Relaxed point defects in Ti2GaN (P63/mmc)

Each is one defect in a periodic cell, named by the atoms that it adds and removes. Nearby atoms may have rearranged, and its site needn't be the most stable one. Unless it was free, the lattice is the bulk crystal's, which may come from another functional.

One Ti vacancy (Ga24N24Ti47), relaxed in r2SCAN:
95
Lattice="-8.9939 -5.1926 0 8.9939 -5.1926 0 0 0 13.2529" pbc="T T T"
N -4.497 -7.786 -0.001
N 4.497 -7.786 -0.001
N -5.996 -5.192 0.001
N -3 -5.194 -0.001
N 0 -5.193 0.001
N 3 -5.194 -0.001
N 5.996 -5.192 0.001
N -1.497 -2.597 -0.001
N 1.497 -2.597 -0.001
Ti -1.496 -9.518 1.15
Ti 1.496 -9.518 1.15
Ti 0 -6.927 1.15
Ti -2.997 -6.924 1.158
Ti 2.997 -6.924 1.158
Ti -4.5 -4.326 1.151
Ti -1.498 -4.331 1.151
Ti 1.498 -4.331 1.151
Ti 4.5 -4.326 1.151
Ti -2.995 -1.728 1.151
Ti 0 -1.73 1.158
Ti 2.995 -1.728 1.151
Ga -2.98 -8.657 3.324
Ga 0 -8.654 3.328
Ga 2.98 -8.657 3.324
Ga -1.488 -6.073 3.324
Ga 1.488 -6.073 3.324
Ga -7.502 -6.041 3.324
Ga -4.526 -6.042 3.305
Ga 4.526 -6.042 3.305
Ga 7.502 -6.041 3.324
Ga -2.998 -3.462 3.318
Ga 0 -3.495 3.305
Ga 2.998 -3.462 3.318
Ti -1.456 -9.495 5.537
Ti 1.456 -9.495 5.537
Ti 0 -6.973 5.537
Ti -3.04 -6.899 5.454
Ti 3.04 -6.899 5.454
Ti -4.513 -4.318 5.481
Ti -1.499 -4.346 5.481
Ti 1.499 -4.346 5.481
Ti 4.513 -4.318 5.481
Ti 0 -1.779 5.454
Ti -2.982 -1.721 5.481
Ti 2.982 -1.721 5.481
N -4.501 -7.784 6.627
N -1.553 -7.758 6.597
N 1.553 -7.758 6.597
N 4.501 -7.784 6.627
N -6.018 -5.18 6.64
N -3.005 -5.191 6.627
N 0 -5.218 6.64
N 3.005 -5.191 6.627
N 6.018 -5.18 6.64
N -1.497 -2.603 6.627
N 1.497 -2.603 6.627
N 0 -0.062 6.597
Ti -2.962 -8.636 7.751
Ti 2.962 -8.636 7.751
Ti -4.506 -6.053 7.77
Ti -1.496 -6.098 7.751
Ti 1.496 -6.098 7.751
Ti 4.506 -6.053 7.77
Ti -7.528 -6.036 7.751
Ti 7.528 -6.036 7.751
Ti -2.998 -3.462 7.775
Ti 0 -3.472 7.77
Ti 2.998 -3.462 7.775
Ga -1.472 -9.504 9.898
Ga 1.472 -9.504 9.898
Ga 0 -6.955 9.898
Ga -2.975 -6.937 9.929
Ga 2.975 -6.937 9.929
Ga -4.49 -4.327 9.938
Ga -1.502 -4.321 9.938
Ga 1.502 -4.321 9.938
Ga 4.49 -4.327 9.938
Ga -3.002 -1.737 9.938
Ga 0 -1.705 9.929
Ga 3.002 -1.737 9.938
Ti 0 -8.654 12.097
Ti -7.496 -6.056 12.102
Ti -4.499 -6.057 12.095
Ti -1.498 -6.06 12.102
Ti 1.498 -6.06 12.102
Ti 4.499 -6.057 12.095
Ti 7.496 -6.056 12.102
Ti -5.998 -3.462 12.102
Ti -2.998 -3.462 12.11
Ti 0 -3.464 12.095
Ti 2.998 -3.462 12.11
Ti 5.998 -3.462 12.102
N -1.5 -7.788 13.25
N 1.5 -7.788 13.25
N 0 -0.002 13.25

One Ga vacancy (Ga23N24Ti48, net moment 1.3 μB), relaxed in r2SCAN:
95
Lattice="-8.9939 -5.1926 0 8.9939 -5.1926 0 0 0 13.2529" pbc="T T T"
N -4.498 -7.786 0.006
N -1.503 -7.787 0.005
N 1.503 -7.787 0.005
N 4.498 -7.786 0.006
N -6.007 -5.186 0.016
N -3 -5.193 0.006
N 0 -5.206 0.016
N 3 -5.193 0.006
N 6.007 -5.186 0.016
N -1.497 -2.598 0.006
N 1.497 -2.598 0.006
N 0 -0.004 0.005
Ti -2.995 -6.925 1.157
Ti 0 -6.922 1.15
Ti 2.995 -6.925 1.157
Ti -7.494 -4.328 1.15
Ti -4.493 -4.323 1.154
Ti -1.504 -4.326 1.154
Ti 1.504 -4.326 1.154
Ti 4.493 -4.323 1.154
Ti 7.494 -4.328 1.15
Ti -2.997 -1.736 1.154
Ti 0 -1.728 1.157
Ti 2.997 -1.736 1.154
Ga -2.929 -8.66 3.313
Ga 2.929 -8.66 3.313
Ga -4.487 -6.064 3.313
Ga -1.46 -6.115 3.313
Ga 1.46 -6.115 3.313
Ga 4.487 -6.064 3.313
Ga -7.524 -5.996 3.313
Ga 7.524 -5.996 3.313
Ga -2.998 -3.462 3.313
Ga 0 -3.45 3.313
Ga 2.998 -3.462 3.313
Ti -2.995 -6.925 5.47
Ti 0 -6.922 5.476
Ti 2.995 -6.925 5.47
Ti -7.494 -4.328 5.476
Ti -4.493 -4.323 5.472
Ti -1.504 -4.326 5.472
Ti 1.504 -4.326 5.472
Ti 4.493 -4.323 5.472
Ti 7.494 -4.328 5.476
Ti -2.997 -1.736 5.472
Ti 0 -1.728 5.47
Ti 2.997 -1.736 5.472
N -4.498 -7.786 6.621
N -1.503 -7.787 6.621
N 1.503 -7.787 6.621
N 4.498 -7.786 6.621
N -6.007 -5.186 6.611
N -3 -5.193 6.621
N 0 -5.206 6.611
N 3 -5.193 6.621
N 6.007 -5.186 6.611
N -1.497 -2.598 6.621
N 1.497 -2.598 6.621
N 0 -0.004 6.621
Ti -2.999 -8.652 7.773
Ti 0 -8.654 7.765
Ti 2.999 -8.652 7.773
Ti -4.502 -6.055 7.772
Ti -1.502 -6.058 7.773
Ti 1.502 -6.058 7.773
Ti 4.502 -6.055 7.772
Ti -2.998 -3.462 7.773
Ti 0 -3.467 7.772
Ti 2.998 -3.462 7.773
Ti -1.498 -0.868 7.773
Ti 1.498 -0.868 7.773
Ga -1.496 -9.518 9.94
Ga 1.496 -9.518 9.94
Ga -3.005 -6.919 9.94
Ga 0 -6.927 9.94
Ga 3.005 -6.919 9.94
Ga -4.496 -4.326 9.94
Ga -1.5 -4.326 9.94
Ga 1.5 -4.326 9.94
Ga 4.496 -4.326 9.94
Ga -2.998 -1.732 9.94
Ga 0 -1.739 9.94
Ga 2.998 -1.732 9.94
Ti -2.999 -8.652 12.107
Ti 0 -8.654 12.114
Ti 2.999 -8.652 12.107
Ti -4.502 -6.055 12.108
Ti -1.502 -6.058 12.107
Ti 1.502 -6.058 12.107
Ti 4.502 -6.055 12.108
Ti -2.998 -3.462 12.107
Ti 0 -3.467 12.108
Ti 2.998 -3.462 12.107
Ti -1.498 -0.868 12.107
Ti 1.498 -0.868 12.107
